Relaxed structures: amorphous SiO2/HfO2 with an oxide layer of 50% Ca and 50% Ge

Each slab has the added oxide between SiO2 below and HfO2 above. Learned potentials melted, quenched and relaxed it. DFT then relaxed only its middle, for up to 12 steps.

A slab (Ca4Ge4Hf24O108Si24), relaxed in r2SCAN:
164
Lattice="10.5 0 0 0 10.5 0 0 0 29" pbc="T T F"
O 2.688 8.373 5.291
O 5.634 8.903 5.33
O 8.114 7.74 5.388
O 8.917 5.226 5.623
O 0.233 7.231 5.612
O 9.83 2.774 5.835
O 7.098 3.295 6.039
O 2.514 5.866 5.96
Si 4.132 8.754 5.992
O 1.936 1.716 6.111
Si 9.237 6.753 6.051
Si 1.753 7.309 6.138
Si 7.04 8.724 6.134
O 4.581 2.198 6.3
Si 8.638 3.799 6.336
O 4.945 4.82 6.281
O 7.721 10.191 6.354
O 3.812 10.216 6.6
O 10.269 0.332 6.707
Si 0.407 1.832 6.662
Si 5.612 3.394 6.704
Si 3.354 1.25 6.812
Si 3.883 5.871 6.856
O 4.424 7.41 6.88
Si 8.854 0.055 7.466
O 9.16 6.843 7.673
O 6.888 8.104 7.656
O 1.863 7.658 7.757
O 8.757 3.938 7.963
O 0.353 2.418 8.201
O 8.46 1.379 8.316
O 5.71 3.415 8.309
O 3.043 1.366 8.38
O 3.432 5.638 8.411
Si 8.254 7.881 8.528
O 9.001 9.326 8.511
Si 9.342 2.672 8.794
Si 2.546 6.866 9.036
O 3.795 7.716 9.537
Si 5.568 4.113 9.831
Si 3.657 0.924 9.874
O 5.27 1.189 9.93
O 6.045 5.67 9.937
O 7.958 7.372 10.01
O 1.383 6.918 10.168
O 9.348 2.977 10.369
O 4.163 3.983 10.605
Ca 10.339 5.231 10.645
O 3.601 9.946 10.562
O 6.619 3.249 10.731
O 2.791 1.822 10.846
O 1.551 4.144 10.885
Si 6.686 6.808 10.928
Si 4.037 8.435 10.933
O 7.741 0.953 11.006
Si 6.291 1.697 11.082
Si 2.83 3.362 11.35
O 5.605 8.065 11.293
O 10.372 0.807 11.422
Si 9.082 1.749 11.459
Si 1.415 7.512 11.787
O 3.025 7.751 12.023
O 0.785 8.992 11.951
O 7.305 6.383 12.313
O 0.444 6.443 12.437
O 5.664 1.534 12.557
Si 0.604 10.443 12.614
O 8.857 2.409 12.911
O 2.987 3.238 12.996
O 1.983 0.599 13.124
Ca 9.111 5.93 13.712
Ca 6.338 8.103 13.845
O 10.104 10.462 13.904
O 7.481 0.277 13.994
Si 5.943 0.821 13.998
Ge 2.172 2.099 14.054
O 4.964 10.025 14.188
Ge 8.944 1.208 14.256
O 0.582 2.674 14.484
O 8.745 7.745 14.726
O 4.758 6.876 14.796
O 5.641 1.632 15.349
O 10.043 5.091 15.448
O 2.822 1.61 15.592
O 8.874 2.167 15.714
Ge 10.152 3.465 15.811
Hf 4.215 0.199 16.058
O 7.307 5.959 16.068
Si 7.971 7.436 16.069
O 6.861 8.655 16.103
Ge 4.359 7.312 16.352
O 3.39 8.823 16.454
Ca 6.931 2.015 17.442
O 0.506 3.476 17.366
O 5.528 0.053 17.581
O 3.317 6.495 17.555
O 5.625 3.908 17.676
O 8.315 3.862 17.75
O 5.615 7.258 17.731
O 8.487 7.525 17.666
O 0.539 0.223 17.763
O 8.206 0.122 17.879
O 3.049 0.356 17.857
O 0.787 7.236 17.864
O 2.893 3.658 17.995
Hf 6.916 5.329 17.977
Hf 1.698 5.354 18.145
Hf 1.647 9.062 18.113
Hf 6.934 9.099 18.144
Hf 1.734 1.927 18.183
Hf 9.523 0.276 19.332
Hf 4.441 3.68 19.326
Hf 4.417 0.271 19.419
O 5.445 1.947 19.444
Hf 9.407 3.644 19.378
O 0.172 5.329 19.427
Hf 4.354 7.13 19.423
Hf 9.665 7.234 19.354
O 0.236 2.049 19.504
O 5.471 5.484 19.635
O 0.203 9.006 19.569
O 5.457 8.971 19.617
O 8.167 5.561 19.731
O 2.9 8.849 19.666
O 8.247 1.977 19.842
O 2.84 5.576 19.816
O 8.193 8.88 19.823
O 2.909 1.885 19.855
O 4.063 0.209 21.478
O 9.312 0.21 21.477
O 4.058 3.719 21.475
O 9.309 3.711 21.477
O 4.064 7.211 21.475
O 9.313 7.213 21.474
O 1.536 0.212 21.672
O 6.787 0.211 21.669
O 1.533 3.712 21.672
O 6.783 3.712 21.671
O 1.539 7.214 21.667
O 6.788 7.213 21.674
Hf 2.649 1.962 21.961
Hf 7.901 1.962 21.961
Hf 2.652 5.463 21.959
Hf 7.9 5.462 21.96
Hf 2.656 8.963 21.961
Hf 7.905 8.962 21.962
Hf 0.067 0.21 23.061
Hf 5.32 0.21 23.059
Hf 0.063 3.711 23.061
Hf 5.313 3.712 23.058
Hf 0.07 7.212 23.056
Hf 5.317 7.212 23.061
O 4.023 1.968 23.43
O 9.272 1.963 23.434
O 4.02 5.465 23.435
O 9.273 5.465 23.431
O 4.029 8.961 23.435
O 9.279 8.963 23.434
O 1.213 1.961 23.488
O 6.463 1.96 23.484
O 1.214 5.463 23.482
O 6.462 5.461 23.485
O 1.22 8.96 23.484
O 6.47 8.963 23.486

A slab (Ca4Ge4Hf24O108Si24), relaxed in r2SCAN:
164
Lattice="10.5 0 0 0 10.5 0 0 0 29" pbc="T T F"
O 8.064 9.692 5.325
O 6.904 7.275 5.566
O 8.141 2.042 5.766
O 1.685 6.778 5.836
O 9.667 7.594 5.841
O 1.143 9.414 5.83
O 4.306 6.373 5.963
Si 8.178 8.204 6.03
O 1.596 1.596 6.144
O 2.412 4.269 6.204
Si 8.206 0.493 6.32
Si 0.683 7.931 6.364
O 10.346 3.455 6.519
Si 2.838 5.842 6.49
Si 5.647 7.048 6.619
Si 0.858 0.258 6.712
O 9.749 0.4 6.834
Si 1.409 3.101 6.777
Si 8.802 3.103 6.843
O 8.108 4.556 7.018
O 5.395 8.51 7.348
O 6.993 0.261 7.415
O 7.948 8.412 7.651
O 6.148 6.028 7.767
O 0.767 7.976 7.994
O 2.857 6.079 8.084
Si 6.639 9.309 8.083
O 8.52 2.298 8.24
O 1.36 10.481 8.235
Si 7.375 5.182 8.335
O 1.627 2.932 8.364
Si 0.899 9.18 9.085
O 6.852 3.969 9.269
O 8.196 5.973 9.524
Si 3.251 5.806 9.627
O 6.309 9.567 9.639
Si 8.35 2.409 9.844
Si 2.303 2.857 9.849
O 9.976 9.419 9.787
O 3.311 4.209 9.855
O 4.61 6.498 10.118
O 3.375 1.766 10.196
O 6.975 1.565 10.261
O 1.896 8.777 10.275
O 9.566 1.416 10.377
Ca 5.152 3.067 10.6
O 2.097 6.242 10.668
Si 6.752 0.048 10.825
Si 7.808 5.049 10.85
O 8.664 3.65 10.87
O 1.095 3.047 10.972
Si 9.708 10.46 10.98
Si 1.651 7.595 11.363
O 8.185 10.053 11.432
O 6.291 5.054 11.472
Si 5.315 6.439 11.633
O 0.105 7.232 11.758
O 6.235 7.712 11.865
O 5.809 0.228 12.117
O 8.532 5.861 12.135
O 0.18 10.135 12.241
Si 0.686 3.171 12.537
Si 10.016 6.066 12.728
O 2.28 8.216 12.732
Ca 8.107 8.196 12.655
O 2.814 0.523 12.791
O 4.296 6.107 12.792
O 0.303 4.71 12.902
O 4.702 2.325 13.149
O 7.355 2.146 13.244
O 10.02 2.176 13.167
Ge 1.66 9.794 13.163
Si 5.969 1.286 13.358
O 2.079 2.989 13.353
Si 3.188 1.874 13.614
Si 8.737 1.602 14.054
O 9.826 6.912 14.122
O 8.47 10.493 14.26
Ca 4.798 6.914 14.739
O 7.293 7.807 14.747
O 5.883 0.613 14.796
O 1.535 9.704 14.906
O 3.208 1.543 15.204
O 8.611 2.309 15.507
Ge 8.736 7.124 15.493
Hf 7.031 9.751 15.701
Ge 1.89 0.611 15.929
Ca 6.932 3.88 15.893
O 5.041 5.109 16.004
O 0.441 1.478 16.058
O 5.236 8.788 16.085
O 8.59 5.634 16.332
O 8.989 8.522 16.509
O 7.834 0.256 17.255
Hf 9.437 1.708 17.381
O 2.704 0.252 17.451
O 3.215 6.882 17.593
O 8.35 3.477 17.718
O 5.737 3.235 17.795
O 3.179 3.379 17.759
O 0.358 3.454 17.8
Hf 4.414 5.109 17.868
O 5.787 6.881 17.866
O 0.148 7.003 17.885
Hf 4.522 8.504 17.949
Hf 9.701 5.042 18.049
O 10.47 10.25 17.964
O 5.365 10.469 17.999
Hf 4.305 1.717 18.188
Ge 9.801 8.615 18.193
O 8.218 8.575 19.053
Hf 6.999 0.007 19.227
Hf 1.852 6.926 19.235
Hf 1.765 3.412 19.288
Hf 7.08 3.361 19.322
O 2.881 8.771 19.267
Hf 1.596 10.481 19.312
O 8.219 1.6 19.356
O 8.227 5.326 19.373
Hf 6.963 6.892 19.415
O 2.895 5.206 19.455
O 2.975 1.604 19.624
O 0.472 1.677 19.749
O 5.687 5.106 19.719
O 0.419 5.166 19.742
O 5.699 1.702 19.793
O 0.386 8.632 19.772
O 5.721 8.636 19.754
O 1.58 3.415 21.42
O 6.835 3.412 21.428
O 1.584 6.911 21.419
O 6.835 6.905 21.424
O 1.58 10.408 21.419
O 6.829 10.415 21.426
O 4.305 3.411 21.613
O 9.556 3.415 21.624
O 4.308 6.911 21.621
O 9.556 6.915 21.616
O 4.304 10.414 21.621
O 9.55 10.411 21.611
Hf 0.166 1.661 21.899
Hf 5.42 1.663 21.911
Hf 0.171 5.165 21.905
Hf 5.422 5.16 21.907
Hf 0.17 8.665 21.901
Hf 5.418 8.662 21.907
Hf 2.832 3.411 23.003
Hf 8.084 3.412 23.014
Hf 2.832 6.91 23.007
Hf 8.085 6.911 23.009
Hf 2.829 10.411 23.006
Hf 8.083 10.411 23.008
O 1.533 1.661 23.372
O 3.974 1.666 23.432
O 6.786 1.665 23.387
O 9.228 1.657 23.427
O 1.534 5.166 23.382
O 3.977 5.157 23.427
O 6.787 5.161 23.386
O 9.23 5.166 23.432
O 1.537 8.663 23.376
O 3.978 8.661 23.432
O 6.789 8.661 23.378
O 9.231 8.664 23.429

A slab (Ca4Ge4Hf24O108Si24), relaxed in r2SCAN:
164
Lattice="10.5 0 0 0 10.5 0 0 0 29" pbc="T T F"
O 3.106 8.949 5.316
O 0.48 10.253 5.346
O 5.95 8.423 5.468
O 4.925 0.256 5.797
O 8.492 9.428 5.904
O 8.967 1.576 6.046
Si 4.584 9.181 5.994
Si 1.683 9.349 6.04
O 7.892 6.78 6.143
Si 9.61 0.079 6.224
Si 7.364 8.308 6.312
O 0.907 7.991 6.433
O 6.48 2.259 6.56
O 8.209 4.13 6.736
O 10.202 5.732 6.855
Si 5.309 1.259 7.001
Si 8.014 2.541 6.968
Si 8.597 5.654 7.087
O 3.987 2.076 7.37
O 2.145 10.183 7.351
Si 0.682 6.831 7.511
O 4.511 8.769 7.588
O 10.131 0.107 7.781
O 2.105 6.207 7.883
O 7.072 8.589 7.895
Si 1.116 0.447 8.345
O 5.833 0.377 8.264
O 1.533 2.036 8.33
O 8.243 2.182 8.54
Si 5.747 9.278 8.534
Si 3.064 2.583 8.568
O 3.358 4.165 8.635
O 8.265 6.064 8.636
O 0.012 7.313 8.916
Si 2.675 5.5 9.203
Si 9.197 6.845 9.744
O 1.42 10.373 9.813
O 3.547 1.915 9.948
O 1.379 4.926 10.015
Si 8.719 1.987 10.1
O 3.693 6.333 10.089
O 5.383 9.148 10.092
O 9.95 3.051 10.408
O 8.978 0.392 10.502
O 8.545 8.101 10.585
O 9.63 5.756 10.841
O 5.368 3.619 10.884
Si 0.106 4.472 10.91
O 7.575 2.34 11.181
Si 4.099 2.716 11.224
O 2.643 8.393 11.214
Si 1.569 9.61 11.22
Si 9.024 9.514 11.427
Si 3.493 7.055 11.518
O 0.113 9.039 11.545
Si 5.527 8.99 11.692
Si 6.712 3.61 11.826
O 2.947 3.61 11.861
O 7.397 5.01 11.873
O 5.037 7.436 11.967
O 7.046 9.303 12.105
O 4.451 1.549 12.271
O 2.147 0.133 12.358
O 0.615 4.424 12.459
O 2.719 6.124 12.57
Ca 7.282 6.862 12.827
O 4.622 9.713 12.846
Si 2.183 4.607 12.86
Si 3.575 0.445 13.057
O 9.061 10.08 13.064
O 6.363 2.993 13.268
Ca 7.121 0.938 13.418
O 2.51 4.201 14.369
O 9.063 7.749 14.39
Si 9.036 9.364 14.538
O 3.419 0.937 14.582
O 6.064 6.134 14.595
O 0.762 2.256 14.976
O 8.355 1.945 15.127
Ca 6.332 3.873 15.18
O 7.645 9.798 15.289
O 3.608 6.794 15.388
Hf 2.659 2.589 15.48
O 10.218 10.1 15.478
Ge 9.898 1.481 15.657
O 0.548 6.19 15.857
Ge 5.391 6.952 15.963
Hf 8.993 6.559 16.11
O 4.403 3.416 16.206
Ge 2.138 6.756 16.274
O 7.89 4.794 16.41
O 7.198 7.429 16.516
O 5.134 8.601 16.706
Hf 7.249 9.342 17.25
O 9.5 8.139 17.291
O 2.061 8.259 17.291
O 10.418 1.456 17.365
O 2.252 3.063 17.482
O 5.282 5.947 17.512
O 2.259 0.289 17.621
O 2.413 5.7 17.73
Hf 0.33 9.764 17.723
O 5.706 0.254 17.775
Hf 3.89 9.672 17.93
Hf 4.011 4.229 17.978
Ca 0.338 4.256 18.001
O 9.142 5.806 18.088
O 8.84 10.304 18.114
Ge 7.608 4.509 18.167
O 6.095 3.462 18.311
O 8.716 3.25 18.545
O 7.28 8.167 19.102
Hf 9.324 1.533 19.249
Hf 2.099 1.761 19.19
Hf 5.647 1.652 19.28
Hf 5.625 6.943 19.305
Hf 2.122 7.008 19.326
Hf 9.271 7.306 19.313
O 3.95 8.169 19.259
O 0.515 8.326 19.327
O 3.892 2.83 19.416
O 0.537 2.819 19.636
O 7.201 5.538 19.644
O 0.518 0.293 19.653
O 3.968 0.338 19.684
O 7.415 0.902 19.838
O 3.973 5.634 19.766
O 0.523 5.821 19.781
O 2.195 1.578 21.387
O 5.696 1.577 21.39
O 9.196 1.578 21.39
O 2.197 6.83 21.396
O 5.696 6.825 21.393
O 9.2 6.83 21.392
O 2.2 4.302 21.585
O 5.699 4.299 21.587
O 9.2 4.302 21.59
O 5.7 9.549 21.584
O 2.199 9.55 21.588
O 9.198 9.55 21.587
Hf 0.448 0.165 21.871
Hf 3.95 0.163 21.87
Hf 7.45 0.165 21.873
Hf 0.449 5.417 21.877
Hf 3.95 5.416 21.875
Hf 7.449 5.414 21.875
Hf 2.199 2.827 22.972
Hf 5.698 2.827 22.976
Hf 9.199 2.827 22.976
Hf 2.198 8.079 22.98
Hf 5.698 8.078 22.977
Hf 9.198 8.078 22.977
O 0.448 1.532 23.343
O 3.948 1.531 23.341
O 7.449 1.531 23.347
O 3.95 6.782 23.349
O 7.449 6.782 23.346
O 0.451 3.972 23.4
O 3.948 3.973 23.4
O 7.447 3.972 23.402
O 0.448 6.783 23.351
O 0.448 9.226 23.4
O 3.95 9.224 23.401
O 7.447 9.223 23.401

A slab (Ca4Ge4Hf24O108Si24), relaxed in r2SCAN:
164
Lattice="10.5 0 0 0 10.5 0 0 0 29" pbc="T T F"
O 5.563 3.87 5.256
O 8.309 4.967 5.27
O 2.836 3.386 5.49
O 0.028 6.51 5.53
O 0.514 9.245 5.646
O 0.252 3.848 5.754
O 1.137 1.319 5.948
Si 7.028 4.199 5.958
Si 9.777 5.136 5.992
Si 4.324 3.213 6.132
O 6.629 0.207 6.151
O 9.182 0.542 6.17
O 7.637 2.713 6.166
Si 1.472 2.885 6.227
O 4.456 1.588 6.261
O 4.326 9.26 6.31
Si 0.607 7.782 6.36
Si 0.201 0.11 6.481
Si 5.103 0.162 6.702
Si 7.81 1.194 6.666
O 2.194 7.564 6.678
Si 3.623 8.075 7.249
O 6.644 5.121 7.253
O 4.559 6.758 7.462
O 4.365 4.037 7.555
O 9.522 5.233 7.579
O 10.154 7.907 7.683
O 1.792 2.909 7.818
Si 5.218 5.362 8.021
O 0.399 10.289 8.102
O 5.194 0.178 8.31
O 7.838 1.337 8.268
O 3.38 8.829 8.674
Si 10.381 8.952 8.915
Si 9.409 4.871 9.129
Si 1.607 3.4 9.319
O 8.099 3.93 9.323
Si 7.902 2.318 9.534
O 0.126 3.93 9.531
Si 4.466 9.754 9.511
O 5.416 5.16 9.571
O 2.581 4.627 9.802
O 0.894 8.152 9.899
O 9.129 9.325 9.877
O 9.58 6.165 10.099
O 5.456 8.732 10.323
O 9.129 1.806 10.438
O 6.525 2.149 10.354
O 1.756 2.233 10.421
O 3.75 0.112 10.691
Si 0.187 7.072 10.902
Si 5.577 5.363 11.134
Si 2.568 5.19 11.33
O 6.622 6.562 11.3
Si 9.006 9.233 11.518
O 1.394 6.249 11.561
O 4.064 5.713 11.686
Si 6.184 8.105 11.659
Si 6.348 2.44 11.941
O 7.477 9.033 11.908
Si 9.236 1.637 12.04
Si 1.588 2.493 12.019
O 5.96 4.051 12.032
O 9.883 7.946 12.004
O 9.522 0.063 12.267
Si 3.83 0.557 12.276
O 5.142 1.509 12.401
O 2.279 3.954 12.368
O 0.052 2.457 12.53
O 2.511 1.411 12.719
O 7.805 2.171 12.656
O 5.421 7.931 13.033
O 3.806 9.929 13.381
Ca 4.315 4.615 14.029
O 3.133 6.558 14.187
Hf 4.031 8.273 14.465
O 5.366 2.867 14.765
O 8.83 4.116 15.192
O 6.204 5.493 15.344
O 0.105 6.408 15.3
O 9.446 10.076 15.355
O 2.339 8.517 15.544
Hf 6.934 3.48 15.713
Ca 8.911 7.952 15.889
O 7.606 1.647 16.038
Hf 2.035 6.534 15.968
Ge 9.838 5.06 16.195
O 3.627 5.138 16.289
O 4.848 7.77 16.344
Ge 9.095 0.913 16.389
O 0.155 1.812 16.525
Ca 1.01 9.996 16.478
Ge 5.137 5.997 16.626
Ca 4.292 2.005 16.766
O 0.878 4.517 16.915
O 5.918 3.455 17.408
O 8.95 5.912 17.447
O 10.191 8.512 17.463
O 5.105 0.071 17.571
O 2.528 7.123 17.822
O 2.41 2.514 17.917
Ge 0.663 2.922 17.917
O 9.059 0.339 18.081
O 2.498 10.198 18.106
O 5.794 5.858 18.232
Hf 3.994 8.821 18.246
O 9.48 3.415 18.545
O 5.99 8.729 18.91
Hf 9.636 8.759 19.289
Hf 5.963 0.342 19.388
O 4.535 2.006 19.391
Hf 5.775 3.676 19.366
Hf 9.387 5.513 19.436
Hf 2.588 1.099 19.513
O 0.656 1.902 19.499
O 7.173 2.087 19.558
Hf 2.257 6.219 19.649
O 0.378 7.115 19.629
O 8.167 7.286 19.628
Hf 9.12 1.475 19.715
Hf 6.131 7.001 19.823
O 3.999 7.422 19.813
O 0.796 4.739 20.027
O 4.138 4.713 20.075
O 7.478 4.79 20.074
O 0.464 9.965 20.119
O 4.104 10.086 20.066
O 7.884 10.111 20.106
O 2.389 0.775 21.693
O 5.894 0.773 21.692
O 9.392 0.777 21.693
O 2.398 6.026 21.706
O 5.897 6.025 21.706
O 9.399 6.03 21.712
O 2.393 3.499 21.897
O 5.896 3.498 21.895
O 9.395 3.502 21.901
O 2.397 8.746 21.89
O 5.895 8.744 21.89
O 9.396 8.748 21.898
Hf 0.646 4.616 22.194
Hf 4.145 4.614 22.186
Hf 7.645 4.616 22.191
Hf 0.647 9.864 22.174
Hf 4.146 9.862 22.172
Hf 7.644 9.861 22.176
Hf 2.392 2.024 23.281
Hf 5.893 2.024 23.279
Hf 9.392 2.024 23.282
Hf 2.399 7.279 23.288
Hf 5.896 7.277 23.289
Hf 9.398 7.281 23.294
O 0.641 0.729 23.649
O 4.144 0.731 23.644
O 7.642 0.729 23.649
O 0.643 3.17 23.715
O 4.143 3.171 23.71
O 7.642 3.171 23.714
O 0.653 5.983 23.669
O 4.149 5.982 23.661
O 7.646 5.982 23.666
O 0.65 8.427 23.708
O 4.147 8.427 23.709
O 7.644 8.425 23.71

A slab (Ca4Ge4Hf24O108Si24), relaxed in r2SCAN:
164
Lattice="10.5 0 0 0 10.5 0 0 0 29" pbc="T T F"
O 8.124 0.929 5.266
O 7.974 6.078 5.41
O 0.269 1.223 5.538
O 9.106 3.44 5.467
O 7.489 8.835 5.483
O 5.513 0.102 5.58
Si 9.298 1.867 5.904
Si 7.098 10.354 5.928
O 2.879 0.58 6.078
O 4.642 2.486 6.171
Si 8.251 4.642 6.189
O 5.643 7.14 6.204
Si 7.268 7.373 6.164
O 1.047 9.253 6.343
O 6.774 4.021 6.389
O 4.247 4.987 6.426
Si 1.318 0.357 6.459
Si 4.408 0.924 6.463
O 2.831 7.26 6.522
Si 4.265 6.544 6.846
Si 5.257 3.793 6.857
Si 1.547 7.996 7.249
O 7.22 0.104 7.54
O 9.171 1.807 7.524
O 0.276 7.023 7.532
O 9.016 5.047 7.578
O 8.074 7.434 7.597
O 1.049 0.831 7.996
O 4.71 0.629 8.053
Si 9.333 6.546 8.152
O 5.75 8.758 8.356
O 5.366 3.629 8.47
O 4.401 6.579 8.468
Si 6.03 10.327 8.594
Si 10.263 1.562 8.677
O 2.059 8.61 8.657
O 2.837 3.448 9.03
O 0.21 3.002 9.214
Si 5.045 7.763 9.397
Si 4.332 3.527 9.706
O 9.379 6.588 9.772
O 9.823 0.54 9.866
O 6.374 0.182 10.101
Si 1.525 3.376 10.058
Si 2.429 8.67 10.188
O 4.037 8.691 10.293
O 4.654 2.166 10.509
O 6.145 7.278 10.461
O 1.319 4.857 10.61
O 1.616 9.894 10.806
O 4.451 4.694 10.867
O 1.998 7.312 10.869
Si 0.019 10.138 11.038
Si 5.905 1.375 11.094
O 9.702 8.751 11.194
O 7.219 2.31 11.273
O 1.619 2.365 11.329
Si 9.425 7.151 11.301
Si 1.533 6.023 11.671
Si 6.502 7.346 12.032
O 8.038 6.869 12.093
O 0.058 6.419 12.223
O 0.008 0.459 12.409
Si 4.3 5.15 12.428
O 5.462 0.678 12.483
O 9.805 2.873 12.517
Si 0.683 1.949 12.638
Ge 8.17 2.372 12.73
O 2.764 5.668 12.676
O 5.383 6.377 12.76
O 6.434 8.775 12.844
O 7.838 0.769 13.538
O 4.569 3.916 13.458
Si 6.439 10.332 13.458
O 7.422 3.709 13.568
O 1.42 2.004 14.009
O 5.978 10.206 14.971
Ge 4.496 4.091 15.207
Ge 7.893 4.135 15.195
O 8.511 5.763 15.214
Ca 5.051 8.058 15.182
O 4.083 5.801 15.342
O 0.903 6.173 15.439
O 8.843 2.875 15.864
O 6.167 3.857 15.909
Ca 1.903 1.261 15.976
Ge 9.824 6.634 16.023
Ca 7.707 0.854 16.078
O 9.59 8.357 16.105
O 3.414 3.127 16.155
O 2.836 8.185 16.276
Hf 2.551 6.23 16.538
O 6.366 7.802 16.789
O 3.166 0.533 17.722
O 1.159 2.349 17.824
O 1.563 4.907 17.819
O 9.922 6.412 17.807
O 0.749 10.166 17.76
Ca 9.769 3.597 17.899
O 4.427 4.83 17.927
O 7.787 4.864 17.91
O 8.095 10.062 17.89
O 7.408 2.087 18.143
Hf 6.2 3.669 18.096
Hf 9.785 8.73 18.115
Hf 2.572 9.059 18.114
Hf 2.885 3.272 18.357
Hf 6.497 8.688 18.437
O 4.575 9.241 18.547
O 3.041 6.976 18.56
O 4.794 2.376 18.716
O 0.917 7.971 19.096
O 8.321 7.877 19.227
Hf 0.932 0.991 19.448
Hf 0.993 6.022 19.437
Hf 4.274 0.606 19.494
Hf 7.937 5.983 19.534
Hf 8.158 0.837 19.561
O 9.73 2.087 19.604
Hf 4.445 5.98 19.574
O 6.056 7.111 19.628
O 2.619 2.04 19.932
O 6.204 4.617 19.978
O 2.701 4.794 20.045
O 9.752 5.036 19.997
O 2.555 9.964 20.048
O 9.744 10.048 19.971
O 6.281 10.393 19.977
O 0.941 0.726 21.674
O 4.441 0.733 21.671
O 7.941 0.733 21.673
O 0.945 5.976 21.678
O 4.442 5.984 21.676
O 7.94 5.985 21.678
O 0.943 3.45 21.869
O 4.442 3.458 21.871
O 7.945 3.459 21.866
O 0.941 8.7 21.859
O 4.442 8.707 21.873
O 7.941 8.707 21.871
Hf 2.692 4.571 22.161
Hf 6.193 4.576 22.157
Hf 9.695 4.574 22.16
Hf 2.69 9.82 22.152
Hf 6.191 9.823 22.158
Hf 9.692 9.822 22.154
Hf 0.941 1.982 23.259
Hf 4.441 1.985 23.257
Hf 7.942 1.989 23.255
Hf 0.942 7.237 23.258
Hf 4.441 7.235 23.262
Hf 7.941 7.239 23.262
O 2.69 0.69 23.625
O 6.189 0.695 23.628
O 9.691 0.692 23.626
O 2.694 5.943 23.632
O 6.19 5.944 23.63
O 9.692 5.945 23.631
O 2.69 3.132 23.689
O 6.194 3.135 23.681
O 9.692 3.135 23.686
O 2.686 8.385 23.684
O 6.192 8.386 23.69
O 9.695 8.387 23.682

A slab (Ca4Ge4Hf24O108Si24), relaxed in r2SCAN:
164
Lattice="10.5 0 0 0 10.5 0 0 0 28" pbc="T T F"
O 7.371 4.934 5.131
O 4.651 5.591 5.103
O 2.756 3.813 5.339
O 6.246 7.569 5.318
O 1.428 1.684 5.378
O 9.384 2.866 5.373
O 9.777 0.232 5.643
Si 6.162 5.963 5.62
O 4.251 1.66 5.805
Si 10.389 1.69 5.947
Si 3.29 5.213 5.922
O 2.093 6.323 5.934
O 6.211 10.37 5.944
Si 2.782 2.344 6.027
O 6.855 2.518 5.983
Si 8.045 3.649 5.959
O 8.3 8.687 6.091
O 0.492 8.458 6.281
Si 6.706 8.83 6.264
Si 5.757 1.38 6.418
Si 9.676 9.382 6.527
Si 1.117 7.121 6.973
O 6.214 5.723 7.226
O 8.59 4.231 7.399
O 3.717 4.89 7.452
O 10.267 6.33 7.459
O 10.495 1.789 7.578
O 2.528 2.356 7.646
O 6.161 8.542 7.761
O 5.701 1.542 8.031
O 9.468 9.701 8.097
Si 9.78 4.975 8.225
O 2.06 7.514 8.244
O 0.676 4.146 8.263
Si 5.046 5.304 8.258
Si 1.121 2.605 8.42
O 4.324 10.176 8.838
O 5.586 3.938 9.018
Si 5.797 9.445 9.002
Si 6.179 2.476 9.303
O 7.135 10.312 9.272
O 4.378 6.07 9.519
Si 8.738 10.005 9.52
O 7.785 2.684 9.571
O 9.105 5.611 9.583
O 0.017 7.639 9.742
Si 1.569 7.742 9.769
O 1.442 2.062 9.914
O 2.251 9.153 10.235
O 5.193 8.6 10.316
Si 3.778 9.582 10.258
O 9.339 0.788 10.365
Si 9.107 7.044 10.504
O 8.707 8.785 10.56
O 5.648 1.788 10.716
Si 8.866 2.324 10.719
O 2.494 4.195 10.74
Si 3.373 5.604 10.725
O 2.228 6.719 10.821
O 10.133 3.334 10.942
O 7.412 6.891 11.01
Si 1.279 3.123 11.157
O 4.015 0.003 11.544
Si 5.499 0.609 11.853
O 9.82 6.777 11.964
O 6.726 10.033 12.023
O 4.241 5.586 12.066
Ge 6.841 8.167 12.073
O 8.153 2.217 12.178
O 1.6 2.754 12.688
Ca 4.039 3.46 12.962
O 5.554 7.829 13.192
Ca 8.936 0.103 13.337
O 5.254 1.268 13.298
Si 9.659 7.586 13.328
O 6.13 3.729 13.358
O 8.112 8.212 13.437
Si 7.511 3.023 13.495
O 10.499 8.969 13.55
Hf 3.979 6.726 13.759
O 2.222 7.569 13.937
O 8.596 4.137 13.973
O 2.87 5.05 14.296
O 7.724 1.735 14.527
O 10.005 6.575 14.513
O 3.366 9.886 14.472
O 0.59 0.792 14.613
Ge 4.396 0.731 14.755
O 3.417 2.177 14.885
Hf 1.448 2.501 14.863
Hf 1.51 9.392 14.936
Hf 1.349 6.077 15.157
O 0.33 4.228 15.338
Ge 9.082 4.396 15.604
O 4.577 6.933 15.69
Ca 7.028 7.663 15.713
O 5.53 0.404 16.021
O 1.29 7.792 16.276
O 8.114 9.741 16.254
Hf 7.47 1.2 16.429
O 8.477 5.771 16.459
O 8.649 3.102 16.732
O 1.529 2.497 16.892
O 2.248 5.342 16.913
O 1.667 10.114 16.883
O 5.124 4.899 17.17
Ge 3.893 6.149 17.174
O 8.861 0.987 17.897
O 6.337 2.114 17.898
O 7.532 7.686 17.957
O 3.379 7.478 18.158
Hf 1.602 8.462 18.208
Hf 8.714 9.406 18.225
Ca 5.069 0.168 18.357
Hf 1.723 0.984 18.425
Hf 1.747 3.932 18.365
O 10.129 7.651 18.407
Hf 8.692 6.209 18.454
O 3.407 2.324 18.568
Hf 5.197 3.582 18.604
Hf 8.929 2.756 18.801
O 10.275 4.753 18.83
O 7.25 4.488 19.019
O 0.212 10.02 19.002
O 3.056 10.006 19
O 0.338 2.4 19.06
O 3.462 4.768 19.072
O 7.048 10.02 19.062
O 1.738 0.99 20.647
O 5.233 0.989 20.641
O 8.742 0.992 20.639
O 1.738 6.239 20.643
O 5.236 6.24 20.643
O 8.739 6.243 20.64
O 1.736 3.717 20.837
O 5.234 3.718 20.832
O 8.735 3.72 20.833
O 1.739 8.966 20.835
O 5.235 8.968 20.839
O 8.738 8.972 20.835
Hf 3.485 4.838 21.128
Hf 6.985 4.837 21.126
Hf 10.485 4.837 21.126
Hf 3.486 10.086 21.132
Hf 6.986 10.085 21.126
Hf 10.489 10.088 21.127
Hf 1.736 2.252 22.228
Hf 5.234 2.251 22.222
Hf 8.736 2.251 22.221
Hf 1.736 7.502 22.226
Hf 5.236 7.501 22.227
Hf 8.737 7.504 22.223
O 3.487 0.963 22.601
O 6.987 0.962 22.592
O 10.486 0.962 22.598
O 6.983 3.401 22.648
O 3.486 6.212 22.598
O 6.988 6.212 22.595
O 10.487 6.214 22.595
O 3.486 3.404 22.654
O 10.484 3.403 22.652
O 3.485 8.653 22.659
O 6.987 8.653 22.652
O 10.487 8.655 22.652
